Relaxed structures from a DFT study of these cases:
- Mo(CO)6 adsorbed on a full inhibitor layer of 1,3-dimethylimidazol-2-ylidene (bound by IMe → C5H7N2* + ½ H2; 3.4 per nm²) on bare W(110)
- the reaction Mo(CO)6 → Mo(CO)5* + CO* at a full inhibitor layer of 1,3-dimethylimidazol-2-ylidene (bound by IMe → C5H7N2* + ½ H2; 3.4 per nm²) on bare W(110)
- the reaction [C5H7N2]* + Mo(CO)6 → [C5H7N2]Mo(CO)5* + CO at a full inhibitor layer of 1,3-dimethylimidazol-2-ylidene (bound by IMe → C5H7N2* + ½ H2; 3.4 per nm²) on bare W(110)
- Mo(CO)6 adsorbed on a full inhibitor layer of 1,3-dimethylimidazol-2-ylidene (bound by IMe → C5H7N2* + ½ H2; 3.4 per nm²), less one molecule per cell, on bare W(110)

They can include metastable forms and reference structures, such as a clean host or a free molecule. Learned potentials proposed many of the starting structures, and made any amorphous part.

A slab (C31H35MoN10O6W84), relaxed in r2SCAN+rVV10 with the first 42 atoms held:
167
Lattice="12.9382 0 0 -5.9863 11.47 0 0 0 30" pbc="T T F"
W 3.862 0.273 6
W 11.586 0.819 6
W 6.373 1.365 6
W 1.159 1.912 6
W 8.883 2.458 6
W 3.669 3.004 6
W -1.545 3.55 6
W 6.179 4.096 6
W 0.965 4.643 6
W 8.69 5.189 6
W 3.476 5.735 6
W -1.738 6.281 6
W 5.986 6.827 6
W 0.772 7.374 6
W 8.497 7.92 6
W 3.283 8.466 6
W -1.931 9.012 6
W 5.793 9.558 6
W 0.579 10.104 6
W -4.635 10.651 6
W 3.09 11.197 6
W 0 0 8.235
W 7.724 0.546 8.235
W 2.51 1.092 8.235
W 10.235 1.639 8.235
W 5.021 2.185 8.235
W -0.193 2.731 8.235
W 7.531 3.277 8.235
W 2.317 3.823 8.235
W 10.042 4.37 8.235
W 4.828 4.916 8.235
W -0.386 5.462 8.235
W 7.338 6.008 8.235
W 2.124 6.554 8.235
W -3.09 7.101 8.235
W 4.635 7.647 8.235
W -0.579 8.193 8.235
W 7.145 8.739 8.235
W 1.931 9.285 8.235
W -3.283 9.832 8.235
W 4.441 10.378 8.235
W -0.772 10.924 8.235
W 1.158 1.915 10.442
W 8.889 2.461 10.447
W 3.46 5.746 10.438
W -1.733 6.277 10.448
W 5.801 9.569 10.426
W 3.867 0.269 10.482
W 11.602 0.829 10.478
W 6.365 1.359 10.478
W 3.669 3.006 10.479
W -1.551 3.552 10.493
W 6.179 4.1 10.478
W 0.959 4.617 10.483
W 8.683 5.189 10.472
W 5.987 6.837 10.482
W 0.764 7.359 10.489
W 8.505 7.923 10.478
W 3.291 8.476 10.469
W -1.93 9.007 10.483
W 0.592 10.094 10.456
W -4.627 10.657 10.486
W 3.091 11.204 10.478
W 0.003 0.021 12.616
W 7.69 0.526 12.58
W 2.329 3.85 12.605
W 10.012 4.318 12.58
W 2.139 6.545 12.608
W 4.662 7.648 12.602
W -0.568 8.14 12.608
W 4.43 10.373 12.634
W 2.529 1.134 12.705
W 10.181 1.627 12.741
W 5.055 2.178 12.677
W 7.485 3.274 12.659
W 4.835 4.962 12.698
W 7.398 6 12.69
W -3.101 7.082 12.661
W 7.167 8.778 12.696
W 1.966 9.262 12.67
W -3.218 9.824 12.696
W -0.775 10.89 12.683
W -0.21 2.713 12.77
W -0.388 5.444 12.792
C 6.338 2.745 14.624
C 8.747 6.578 14.629
C 3.302 10.073 14.567
C -1.939 10.43 14.638
C 9.431 1.109 14.723
H 5.401 2.096 14.673
C 5.473 5.048 14.741
H 7.849 5.878 14.698
H 2.34 9.466 14.699
C 3.118 1.247 14.798
C 7.732 8.824 14.78
H -2.822 9.728 14.754
H 1.943 3.664 14.92
H 5.497 7.86 14.907
H 0.594 0.133 14.985
C -0.294 2.712 14.996
C -0.538 5.197 14.962
H -1.558 7.768 15.005
H 10.24 3.651 15.147
H 6.998 2.134 15.241
H 9.482 6.027 15.224
H 3.827 7.251 15.176
H 3.983 9.521 15.224
H -1.161 9.908 15.197
N 3.044 11.353 15.232
H 11.794 2.101 15.319
N 3.74 0.164 15.379
H 0.589 2.235 15.426
N 6.032 3.953 15.368
N 8.39 7.768 15.375
H 5.923 10.937 15.351
H 8.519 3.879 15.472
H 0.141 7.951 15.506
N -0.439 4.012 15.643
H 3.48 4.197 15.637
C 4.838 7.29 15.596
C 6.954 11.002 15.707
N 9.256 1.949 15.816
N 3.056 2.152 15.841
C 9.425 3.382 15.82
C 2.633 3.529 15.764
N 5.353 5.963 15.769
C -0.832 7.54 15.803
N 7.548 9.699 15.833
N -0.758 6.114 15.971
C 2.639 11.445 16.544
O 2.108 6.395 16.58
H 4.826 7.803 16.557
H 0.034 0.039 16.671
C 4.069 0.394 16.691
H 2.08 3.789 16.667
C 6.237 4.181 16.706
H -1.166 7.995 16.737
C 8.616 7.989 16.711
H 9.668 3.709 16.832
C 8.767 1.268 16.911
C 3.647 1.65 16.981
C -0.583 4.187 16.999
C 5.827 5.454 16.958
C 8.098 9.212 16.999
H 2.3 10.583 17.093
C -0.786 5.509 17.209
H 9.108 7.263 17.336
H -1.418 11.127 17.296
H 6.644 3.43 17.36
C 2.249 6.811 17.636
H -0.557 3.357 17.685
H 8.576 1.761 17.85
H 3.722 2.233 17.883
H 5.845 6.035 17.863
H -4.869 9.77 17.919
H -0.938 6.072 18.114
O 4.795 9.556 18.596
O 0.155 9.685 18.752
C 3.94 8.86 18.913
C 0.988 8.949 19.044
Mo 2.443 7.591 19.528
C 3.86 6.182 20.013
C 1.005 6.287 20.196
O 4.639 5.389 20.291
O 0.209 5.556 20.577
C 2.587 8.389 21.418
O 2.67 8.832 22.469

A slab (C31H35MoN10O6W84), relaxed in r2SCAN+rVV10 with the first 42 atoms held:
167
Lattice="12.9382 0 0 -5.9863 11.47 0 0 0 30" pbc="T T F"
W 3.862 0.273 6
W 11.586 0.819 6
W 6.373 1.365 6
W 1.159 1.912 6
W 8.883 2.458 6
W 3.669 3.004 6
W -1.545 3.55 6
W 6.179 4.096 6
W 0.965 4.643 6
W 8.69 5.189 6
W 3.476 5.735 6
W -1.738 6.281 6
W 5.986 6.827 6
W 0.772 7.374 6
W 8.497 7.92 6
W 3.283 8.466 6
W -1.931 9.012 6
W 5.793 9.558 6
W 0.579 10.104 6
W -4.635 10.651 6
W 3.09 11.197 6
W 0 0 8.235
W 7.724 0.546 8.235
W 2.51 1.092 8.235
W 10.235 1.639 8.235
W 5.021 2.185 8.235
W -0.193 2.731 8.235
W 7.531 3.277 8.235
W 2.317 3.823 8.235
W 10.042 4.37 8.235
W 4.828 4.916 8.235
W -0.386 5.462 8.235
W 7.338 6.008 8.235
W 2.124 6.554 8.235
W -3.09 7.101 8.235
W 4.635 7.647 8.235
W -0.579 8.193 8.235
W 7.145 8.739 8.235
W 1.931 9.285 8.235
W -3.283 9.832 8.235
W 4.441 10.378 8.235
W -0.772 10.924 8.235
W 1.158 1.914 10.44
W 3.465 5.743 10.44
W -1.731 6.281 10.444
W 5.799 9.572 10.425
W 3.863 0.265 10.486
W 11.599 0.832 10.479
W 6.358 1.357 10.482
W 8.884 2.46 10.455
W 3.669 3.006 10.481
W -1.55 3.553 10.493
W 6.175 4.095 10.48
W 0.961 4.618 10.481
W 8.684 5.192 10.467
W 5.988 6.838 10.481
W 0.767 7.357 10.484
W 8.505 7.928 10.478
W 3.29 8.475 10.467
W -1.932 9.005 10.482
W 0.586 10.094 10.46
W -4.63 10.656 10.486
W 3.092 11.204 10.478
W 0.001 0.028 12.611
W 7.703 0.528 12.584
W 7.51 3.291 12.625
W 2.33 3.851 12.606
W 10.015 4.327 12.578
W 2.145 6.544 12.609
W 4.669 7.646 12.597
W -0.563 8.138 12.604
W 4.437 10.378 12.633
W 2.536 1.146 12.7
W 5.059 2.197 12.736
W 4.842 4.971 12.714
W 7.408 6.012 12.684
W -3.088 7.093 12.652
W 7.175 8.782 12.696
W 1.977 9.248 12.66
W -3.223 9.848 12.749
W -0.752 10.897 12.658
W 10.176 1.633 12.759
W -0.214 2.719 12.764
W -0.388 5.447 12.787
C 3.25 10.084 14.539
C 6.141 2.708 14.643
H 7.274 2.77 14.61
C 8.777 6.591 14.611
C -2.111 10.422 14.644
C 9.346 1.118 14.721
H 7.839 5.93 14.685
H 2.352 9.4 14.7
H -0.969 10.39 14.687
C 3.028 1.265 14.812
C 5.321 5.013 14.806
C 7.825 8.867 14.754
H 0.617 0.154 14.93
H 1.868 3.681 14.906
C -0.367 2.719 14.991
C -0.538 5.208 14.956
H -1.377 7.807 14.955
H 5.532 7.807 14.978
H 10.058 3.637 15.156
H 9.484 6.01 15.212
H 3.821 7.337 15.237
H 3.991 9.615 15.198
N 2.879 11.358 15.157
H 6.023 1.811 15.265
H 11.71 2.118 15.303
N 8.478 7.802 15.347
H -2.35 9.549 15.262
N 3.51 0.135 15.416
H 0.504 2.231 15.434
N 5.749 3.872 15.431
H 5.98 10.956 15.43
H 0.306 7.936 15.529
N -0.496 4.021 15.634
H 3.384 4.204 15.674
C 4.83 7.292 15.662
C 7.035 11.034 15.704
N 9.09 1.931 15.823
C 2.532 3.541 15.77
N 5.232 5.923 15.832
C -0.692 7.565 15.788
N 7.651 9.741 15.813
N 2.941 2.16 15.852
C 9.368 3.343 15.949
H 8.456 3.937 15.856
N -0.69 6.138 15.966
C 2.337 11.431 16.422
H 4.853 7.796 16.628
H 0.186 0.092 16.653
H 1.956 3.802 16.657
H -1.051 8.043 16.701
C 8.693 8.012 16.686
C 3.739 0.32 16.756
C 8.467 1.237 16.838
C 5.942 4.069 16.776
O 2.186 6.408 16.835
H 9.827 3.536 16.921
H 1.914 10.567 16.903
C 3.374 1.598 17.036
C -0.61 4.205 16.993
C 5.614 5.362 17.035
C -4.755 9.239 16.977
C -0.734 5.537 17.205
H -3.765 7.279 17.312
H 6.269 3.28 17.431
H -1.851 11.012 17.385
H -0.608 3.376 17.681
H 8.194 1.712 17.766
C 2.31 7.002 17.805
H -4.782 9.793 17.9
H 3.387 2.155 17.957
H 5.614 5.923 17.954
H -0.83 6.106 18.114
O 4.748 9.943 18.303
C 3.903 9.296 18.731
O -0.017 9.861 18.716
C 0.906 9.237 19
Mo 2.483 8.055 19.56
C 4.02 6.838 20.169
C 1.117 6.769 20.39
O 4.888 6.17 20.509
O 0.339 6.051 20.829
C 2.624 9.105 21.324
O 2.702 9.701 22.297

A slab (C31H35MoN10O6W84), relaxed in r2SCAN+rVV10 with the first 42 atoms held:
167
Lattice="12.9382 0 0 -5.9863 11.47 0 0 0 30" pbc="T T F"
W 3.862 0.273 6
W 11.586 0.819 6
W 6.373 1.365 6
W 1.159 1.912 6
W 8.883 2.458 6
W 3.669 3.004 6
W -1.545 3.55 6
W 6.179 4.096 6
W 0.965 4.643 6
W 8.69 5.189 6
W 3.476 5.735 6
W -1.738 6.281 6
W 5.986 6.827 6
W 0.772 7.374 6
W 8.497 7.92 6
W 3.283 8.466 6
W -1.931 9.012 6
W 5.793 9.558 6
W 0.579 10.104 6
W -4.635 10.651 6
W 3.09 11.197 6
W 0 0 8.235
W 7.724 0.546 8.235
W 2.51 1.092 8.235
W 10.235 1.639 8.235
W 5.021 2.185 8.235
W -0.193 2.731 8.235
W 7.531 3.277 8.235
W 2.317 3.823 8.235
W 10.042 4.37 8.235
W 4.828 4.916 8.235
W -0.386 5.462 8.235
W 7.338 6.008 8.235
W 2.124 6.554 8.235
W -3.09 7.101 8.235
W 4.635 7.647 8.235
W -0.579 8.193 8.235
W 7.145 8.739 8.235
W 1.931 9.285 8.235
W -3.283 9.832 8.235
W 4.441 10.378 8.235
W -0.772 10.924 8.235
W 1.159 1.917 10.438
W 3.459 5.748 10.446
W -1.735 6.271 10.441
W 5.799 9.569 10.434
W 0.589 10.117 10.444
W 3.87 0.272 10.479
W 11.593 0.818 10.484
W 6.356 1.372 10.463
W 8.872 2.44 10.457
W 3.671 3.013 10.476
W -1.555 3.546 10.489
W 6.177 4.101 10.476
W 0.961 4.62 10.476
W 8.681 5.185 10.468
W 5.987 6.842 10.484
W 0.767 7.364 10.492
W 8.505 7.92 10.472
W 3.309 8.481 10.465
W -1.931 9.005 10.484
W -4.62 10.657 10.48
W 3.099 11.194 10.477
W 0.041 0.034 12.607
W 7.501 3.261 12.645
W 2.347 3.855 12.598
W 10.007 4.32 12.583
W 2.136 6.524 12.634
W -3.134 7.081 12.646
W 4.682 7.689 12.615
W -0.622 8.122 12.603
W 7.703 0.489 12.715
W 2.551 1.137 12.675
W 5.062 2.192 12.682
W 4.848 4.963 12.686
W 7.38 6.002 12.687
W 7.181 8.791 12.683
W 1.928 9.264 12.706
W -3.228 9.842 12.697
W 4.485 10.385 12.746
W -0.787 10.905 12.672
W 10.201 1.638 12.751
W -0.181 2.71 12.766
W -0.395 5.43 12.751
C 1.718 8.216 14.342
C 1.383 11.028 14.442
C 6.423 2.733 14.619
C 8.663 6.61 14.625
H -1.744 7.531 14.64
C -1.87 10.523 14.637
C 3.268 1.385 14.715
H 5.532 2.053 14.722
C 5.564 5.055 14.72
H 7.803 5.884 14.726
H 5.387 7.785 14.731
H -2.821 9.905 14.747
H 2.014 3.791 14.835
C 7.778 8.914 14.761
C 9.948 1.399 14.894
C -0.536 5.216 14.91
H 6.604 11.361 14.898
C -0.104 2.774 14.985
H 10.304 4.138 15.01
C 4.408 10.43 14.971
H 7.153 2.164 15.201
H 8.549 3.935 15.199
H 9.433 6.096 15.202
N 3.879 0.308 15.33
H -0.903 2.126 15.344
N 6.117 3.954 15.346
H 3.557 9.811 15.276
H -1.166 9.962 15.256
H 1.304 0.298 15.439
H 0.812 2.346 15.389
N 8.305 7.798 15.372
H 5.276 9.968 15.442
H 3.569 4.374 15.474
O 1.673 7.896 15.524
N 10.198 0.26 15.599
C 2.748 3.686 15.647
N -0.311 4.07 15.616
H 3.834 7.28 15.551
C 4.922 7.291 15.616
C -1.26 7.482 15.638
O 1.279 10.755 15.625
N 3.208 2.32 15.738
C 9.513 3.741 15.662
N 5.462 5.968 15.748
H -0.407 8.151 15.654
C -5.58 11.205 15.686
N 7.654 9.802 15.812
N 9.718 2.338 15.875
N -0.865 6.128 15.882
H -1.984 7.805 16.381
H 5.237 7.881 16.472
H -0.033 0.102 16.615
C 4.198 0.573 16.636
H 2.217 3.955 16.562
H 9.577 4.256 16.621
C 6.338 4.181 16.68
C 8.48 7.982 16.722
C 3.782 1.838 16.891
C 5.935 5.455 16.934
C 10.164 0.489 16.957
C -0.456 4.272 16.97
C 8.089 9.25 16.997
C 9.863 1.795 17.134
C -0.8 5.573 17.142
H 6.752 3.425 17.327
H -1.285 11.33 17.262
H 8.86 7.208 17.367
Mo 1.482 9.282 17.402
H -0.321 3.476 17.682
H 4.382 11.194 17.679
H 3.858 2.439 17.782
H 5.93 6.032 17.843
C 3.439 9.078 17.831
C -0.469 9.225 17.891
H -4.847 9.804 17.92
H 9.742 2.379 18.029
H -0.977 6.152 18.033
O 4.444 8.91 18.388
O -1.471 9.101 18.467
C 1.459 7.885 18.732
C 1.535 10.644 18.773
O 1.426 7.037 19.524
O 7.569 0.017 19.569

A slab (C26H28MoN8O6W84), relaxed in r2SCAN+rVV10 with the first 42 atoms held:
153
Lattice="12.9382 0 0 -5.9863 11.47 0 0 0 27.5" pbc="T T F"
W 3.862 0.273 6
W 11.586 0.819 6
W 6.373 1.365 6
W 1.159 1.912 6
W 8.883 2.458 6
W 3.669 3.004 6
W -1.545 3.55 6
W 6.179 4.096 6
W 0.965 4.643 6
W 8.69 5.189 6
W 3.476 5.735 6
W -1.738 6.281 6
W 5.986 6.827 6
W 0.772 7.374 6
W 8.497 7.92 6
W 3.283 8.466 6
W -1.931 9.012 6
W 5.793 9.558 6
W 0.579 10.104 6
W -4.635 10.651 6
W 3.09 11.197 6
W 0 0 8.235
W 7.724 0.546 8.235
W 2.51 1.092 8.235
W 10.235 1.639 8.235
W 5.021 2.185 8.235
W -0.193 2.731 8.235
W 7.531 3.277 8.235
W 2.317 3.823 8.235
W 10.042 4.37 8.235
W 4.828 4.916 8.235
W -0.386 5.462 8.235
W 7.338 6.008 8.235
W 2.124 6.554 8.235
W -3.09 7.101 8.235
W 4.635 7.647 8.235
W -0.579 8.193 8.235
W 7.145 8.739 8.235
W 1.931 9.285 8.235
W -3.283 9.832 8.235
W 4.441 10.378 8.235
W -0.772 10.924 8.235
W 1.166 1.923 10.425
W -1.73 6.283 10.442
W 5.787 9.548 10.428
W 3.87 0.276 10.473
W 11.585 0.809 10.475
W 6.367 1.352 10.484
W 8.881 2.446 10.477
W 3.675 3.017 10.48
W -1.548 3.559 10.476
W 6.184 4.116 10.494
W 0.982 4.64 10.467
W 8.69 5.194 10.471
W 3.487 5.745 10.46
W 5.992 6.833 10.486
W 0.758 7.368 10.483
W 8.492 7.925 10.473
W 3.298 8.447 10.475
W -1.937 9.019 10.477
W 0.579 10.104 10.467
W -4.631 10.662 10.479
W 3.079 11.183 10.494
W 0.055 0.013 12.581
W 5.067 2.206 12.62
W -0.171 2.719 12.594
W 7.499 3.321 12.63
W 2.346 3.823 12.62
W 9.998 4.391 12.593
W -3.147 7.116 12.65
W -0.636 8.115 12.587
W 7.78 0.544 12.681
W 2.54 1.135 12.692
W -0.433 5.449 12.738
W 7.366 6.031 12.701
W 2.061 6.453 12.711
W 4.576 7.698 12.739
W 7.13 8.789 12.688
W 1.878 9.205 12.722
W -3.219 9.845 12.678
W 4.437 10.42 12.671
W -0.787 10.886 12.745
W 10.304 1.752 12.755
W 4.871 4.978 12.775
C 9.606 0.017 14.152
C 2.983 7.707 14.21
C 1.129 10.312 14.168
O 9.005 1.186 14.379
O 0.477 11.411 14.441
C 6.406 2.622 14.516
H 5.471 1.978 14.6
H -0.243 2.348 14.589
C 11.554 2.474 14.563
C 8.675 6.599 14.629
C -1.143 4.942 14.725
H 7.765 5.928 14.719
O 2.282 6.689 14.73
C -2.048 10.387 14.667
C 3.048 1.216 14.79
C 7.723 8.869 14.76
H -2.949 9.72 14.766
H 0.729 0.202 14.878
H 2.991 4.026 14.868
C 5.559 4.903 14.926
H 7.119 1.988 15.036
H -1.487 7.734 15.137
N -1.618 3.744 15.235
H 9.39 6.027 15.223
H -1.296 9.843 15.241
H 11.249 1.685 15.253
H 5.406 7.616 15.35
H 6.033 11.033 15.274
N 3.658 0.141 15.39
H 1.375 3.465 15.438
N 6.182 3.754 15.353
N 8.367 7.811 15.361
Mo 3.045 9.65 15.419
H 0.215 7.264 15.454
C 7.068 11.106 15.612
C 2.441 3.477 15.665
N 2.975 2.144 15.803
N -1.219 5.788 15.815
C -0.815 7.175 15.807
N 7.625 9.79 15.777
N 5.636 5.683 16.062
C 5.16 7.024 16.232
H 4.084 7.03 16.369
C 2.272 11.085 16.503
H 0.155 0.168 16.562
C 6.622 3.814 16.647
C -1.968 3.858 16.563
H 2.614 4.038 16.584
C 4.008 0.413 16.69
C 8.661 8.075 16.676
C 4.484 9.791 16.747
H -0.884 7.569 16.82
C 2.201 8.522 16.798
C -1.715 5.139 16.923
C -4.737 9.327 16.936
C 3.58 1.674 16.952
O 7.762 0.44 17.149
H 7.123 2.982 17.113
H 10.588 3.022 17.124
C 6.279 5.045 17.093
H 5.65 7.457 17.102
H -3.793 7.352 17.31
H -1.449 11.175 17.304
O 1.747 7.926 17.685
O 5.208 9.932 17.651
H 3.663 2.277 17.84
H -4.733 9.909 17.841
H -1.821 5.636 17.872
H 6.423 5.525 18.045

A slab (C26H28MoN8O6W84), relaxed in r2SCAN+rVV10 with the first 42 atoms held:
153
Lattice="12.9382 0 0 -5.9863 11.47 0 0 0 27.5" pbc="T T F"
W 3.862 0.273 6
W 11.586 0.819 6
W 6.373 1.365 6
W 1.159 1.912 6
W 8.883 2.458 6
W 3.669 3.004 6
W -1.545 3.55 6
W 6.179 4.096 6
W 0.965 4.643 6
W 8.69 5.189 6
W 3.476 5.735 6
W -1.738 6.281 6
W 5.986 6.827 6
W 0.772 7.374 6
W 8.497 7.92 6
W 3.283 8.466 6
W -1.931 9.012 6
W 5.793 9.558 6
W 0.579 10.104 6
W -4.635 10.651 6
W 3.09 11.197 6
W 0 0 8.235
W 7.724 0.546 8.235
W 2.51 1.092 8.235
W 10.235 1.639 8.235
W 5.021 2.185 8.235
W -0.193 2.731 8.235
W 7.531 3.277 8.235
W 2.317 3.823 8.235
W 10.042 4.37 8.235
W 4.828 4.916 8.235
W -0.386 5.462 8.235
W 7.338 6.008 8.235
W 2.124 6.554 8.235
W -3.09 7.101 8.235
W 4.635 7.647 8.235
W -0.579 8.193 8.235
W 7.145 8.739 8.235
W 1.931 9.285 8.235
W -3.283 9.832 8.235
W 4.441 10.378 8.235
W -0.772 10.924 8.235
W 1.166 1.924 10.425
W -1.73 6.283 10.441
W 5.787 9.548 10.428
W 3.871 0.277 10.473
W 11.586 0.81 10.474
W 6.367 1.352 10.484
W 8.88 2.447 10.476
W 3.675 3.017 10.479
W -1.548 3.559 10.475
W 6.184 4.117 10.494
W 0.982 4.64 10.467
W 8.69 5.195 10.471
W 3.487 5.745 10.461
W 5.992 6.833 10.486
W 0.758 7.367 10.483
W 8.492 7.926 10.472
W 3.298 8.447 10.474
W -1.937 9.019 10.477
W 0.579 10.103 10.468
W -4.631 10.662 10.479
W 3.079 11.183 10.495
W 0.053 0.013 12.58
W 5.067 2.206 12.62
W -0.171 2.719 12.594
W 7.499 3.323 12.629
W 2.346 3.822 12.619
W 9.998 4.391 12.593
W -3.149 7.118 12.649
W -0.638 8.113 12.586
W 7.781 0.544 12.681
W 2.54 1.135 12.693
W -0.433 5.45 12.738
W 7.365 6.032 12.701
W 2.059 6.45 12.712
W 4.574 7.699 12.74
W 7.129 8.79 12.688
W 1.877 9.204 12.721
W -3.219 9.845 12.677
W 4.436 10.421 12.671
W -0.786 10.885 12.747
W 10.304 1.751 12.752
W 4.87 4.977 12.775
C 9.601 0.017 14.15
C 2.988 7.7 14.209
C 1.13 10.31 14.168
O 9.005 1.191 14.376
O 0.477 11.408 14.443
C 6.404 2.62 14.515
H 5.47 1.975 14.6
H -0.245 2.357 14.589
C 11.55 2.474 14.56
C 8.671 6.601 14.628
C -1.15 4.941 14.723
H 7.763 5.927 14.72
O 2.281 6.689 14.732
C -2.05 10.385 14.668
C 3.048 1.214 14.793
C 7.718 8.87 14.761
H -2.95 9.719 14.766
H 0.722 0.205 14.884
H 2.995 4.024 14.872
C 5.557 4.9 14.927
H 7.12 1.987 15.033
H -1.493 7.735 15.138
N -1.634 3.743 15.227
H 9.389 6.032 15.22
H -1.298 9.84 15.241
H 11.25 1.684 15.251
H 6.027 11.035 15.281
N 3.659 0.139 15.391
H 1.38 3.467 15.445
N 6.182 3.752 15.353
H 5.403 7.613 15.35
N 8.361 7.812 15.361
Mo 3.051 9.653 15.414
H 0.204 7.256 15.462
C 7.063 11.107 15.618
C 2.446 3.476 15.671
N 2.978 2.142 15.806
N -1.237 5.786 15.813
C -0.827 7.171 15.81
N 7.621 9.791 15.779
N 5.638 5.681 16.062
C 5.162 7.022 16.234
H 4.087 7.027 16.377
C 2.297 11.097 16.501
H 0.151 0.166 16.57
C 6.626 3.812 16.645
C -2.003 3.859 16.55
H 2.621 4.035 16.589
C 4.012 0.41 16.691
C 8.656 8.074 16.677
C 4.484 9.777 16.747
H -0.899 7.565 16.824
C 2.192 8.532 16.791
C -1.751 5.139 16.913
C -4.741 9.326 16.938
C 3.586 1.672 16.954
O 7.804 0.46 17.15
H 7.129 2.981 17.11
H 10.539 3.025 17.105
C 6.284 5.043 17.092
H 5.656 7.455 17.101
H -3.799 7.35 17.31
H -1.444 11.172 17.303
O 1.727 7.946 17.68
O 5.207 9.905 17.656
H 3.671 2.275 17.841
H -4.736 9.907 17.843
H -1.872 5.637 17.861
H 6.43 5.523 18.043

A slab (C26H28MoN8O6W84), relaxed in r2SCAN+rVV10 with the first 42 atoms held:
153
Lattice="12.9382 0 0 -5.9863 11.47 0 0 0 27.5" pbc="T T F"
W 3.862 0.273 6
W 11.586 0.819 6
W 6.373 1.365 6
W 1.159 1.912 6
W 8.883 2.458 6
W 3.669 3.004 6
W -1.545 3.55 6
W 6.179 4.096 6
W 0.965 4.643 6
W 8.69 5.189 6
W 3.476 5.735 6
W -1.738 6.281 6
W 5.986 6.827 6
W 0.772 7.374 6
W 8.497 7.92 6
W 3.283 8.466 6
W -1.931 9.012 6
W 5.793 9.558 6
W 0.579 10.104 6
W -4.635 10.651 6
W 3.09 11.197 6
W 0 0 8.235
W 7.724 0.546 8.235
W 2.51 1.092 8.235
W 10.235 1.639 8.235
W 5.021 2.185 8.235
W -0.193 2.731 8.235
W 7.531 3.277 8.235
W 2.317 3.823 8.235
W 10.042 4.37 8.235
W 4.828 4.916 8.235
W -0.386 5.462 8.235
W 7.338 6.008 8.235
W 2.124 6.554 8.235
W -3.09 7.101 8.235
W 4.635 7.647 8.235
W -0.579 8.193 8.235
W 7.145 8.739 8.235
W 1.931 9.285 8.235
W -3.283 9.832 8.235
W 4.441 10.378 8.235
W -0.772 10.924 8.235
W 1.162 1.924 10.421
W -1.73 6.287 10.441
W 5.788 9.55 10.428
W 3.869 0.278 10.472
W 11.584 0.811 10.475
W 6.365 1.353 10.494
W 8.874 2.443 10.478
W 3.672 3.016 10.479
W -1.55 3.559 10.475
W 6.179 4.11 10.493
W 0.98 4.642 10.466
W 8.69 5.194 10.47
W 3.489 5.746 10.463
W 5.994 6.834 10.483
W 0.76 7.367 10.483
W 8.494 7.927 10.471
W 3.301 8.446 10.47
W -1.937 9.019 10.475
W 0.581 10.104 10.467
W -4.631 10.662 10.478
W 3.08 11.183 10.494
W 0.055 0.016 12.577
W -0.169 2.721 12.595
W 7.519 3.341 12.613
W 2.346 3.822 12.613
W 10.005 4.399 12.594
W -0.631 8.116 12.588
W 7.777 0.542 12.69
W 2.55 1.14 12.688
W 5.064 2.221 12.675
W -0.435 5.447 12.739
W 7.369 6.039 12.693
W 2.064 6.448 12.714
W -3.142 7.115 12.651
W 4.58 7.705 12.736
W 7.134 8.787 12.688
W 1.888 9.194 12.708
W -3.219 9.843 12.675
W 4.433 10.426 12.675
W -0.787 10.891 12.739
W 10.302 1.753 12.759
W 4.872 4.983 12.779
C 9.592 0.026 14.154
C 3.025 7.672 14.227
C 1.14 10.282 14.161
O 8.992 1.195 14.388
O 0.484 11.379 14.432
C 6.22 2.622 14.534
H 7.36 2.803 14.542
H -0.237 2.349 14.582
C 11.557 2.475 14.562
C 8.662 6.601 14.629
C -1.138 4.941 14.729
H 7.718 5.962 14.707
O 2.308 6.673 14.739
C -2.037 10.389 14.656
C 3.088 1.231 14.778
C 7.747 8.884 14.752
H -2.936 9.719 14.753
H 0.764 0.22 14.869
H 2.925 4.003 14.882
C 5.365 4.877 14.979
H 6.197 1.689 15.095
N -1.612 3.742 15.237
H 9.346 6.003 15.233
H -1.481 7.737 15.153
H -1.286 9.843 15.23
H 11.258 1.683 15.253
H 5.475 7.552 15.335
H 6.068 11.052 15.263
N 3.663 0.138 15.383
N 5.761 3.65 15.432
N 8.389 7.823 15.353
Mo 3.06 9.645 15.407
H 1.334 3.459 15.521
H 0.219 7.256 15.453
C 7.103 11.124 15.603
C 2.41 3.46 15.701
N 2.941 2.123 15.817
N -1.218 5.786 15.82
C -0.808 7.171 15.815
N 7.658 9.809 15.768
N 5.444 5.635 16.12
C 5.237 7.047 16.269
H 4.204 7.254 16.526
C 2.254 11.064 16.491
H 0.189 0.186 16.554
C -1.967 3.855 16.564
H 2.629 4.017 16.612
C 3.89 0.354 16.719
C 8.692 8.09 16.666
C 4.503 9.802 16.729
C 6.07 3.635 16.768
H -0.866 7.562 16.83
C 2.222 8.512 16.785
C -1.719 5.137 16.925
C -4.699 9.345 16.924
C 3.435 1.603 16.994
O 7.718 0.402 17.137
H 10.586 3.018 17.123
H 5.893 7.415 17.057
C 5.856 4.894 17.208
H 6.432 2.745 17.254
H -3.766 7.366 17.301
H -1.631 11.087 17.35
O 5.234 9.938 17.628
O 1.772 7.912 17.672
H -4.685 9.931 17.826
H 3.44 2.171 17.908
H -1.83 5.633 17.874
H 5.957 5.343 18.181
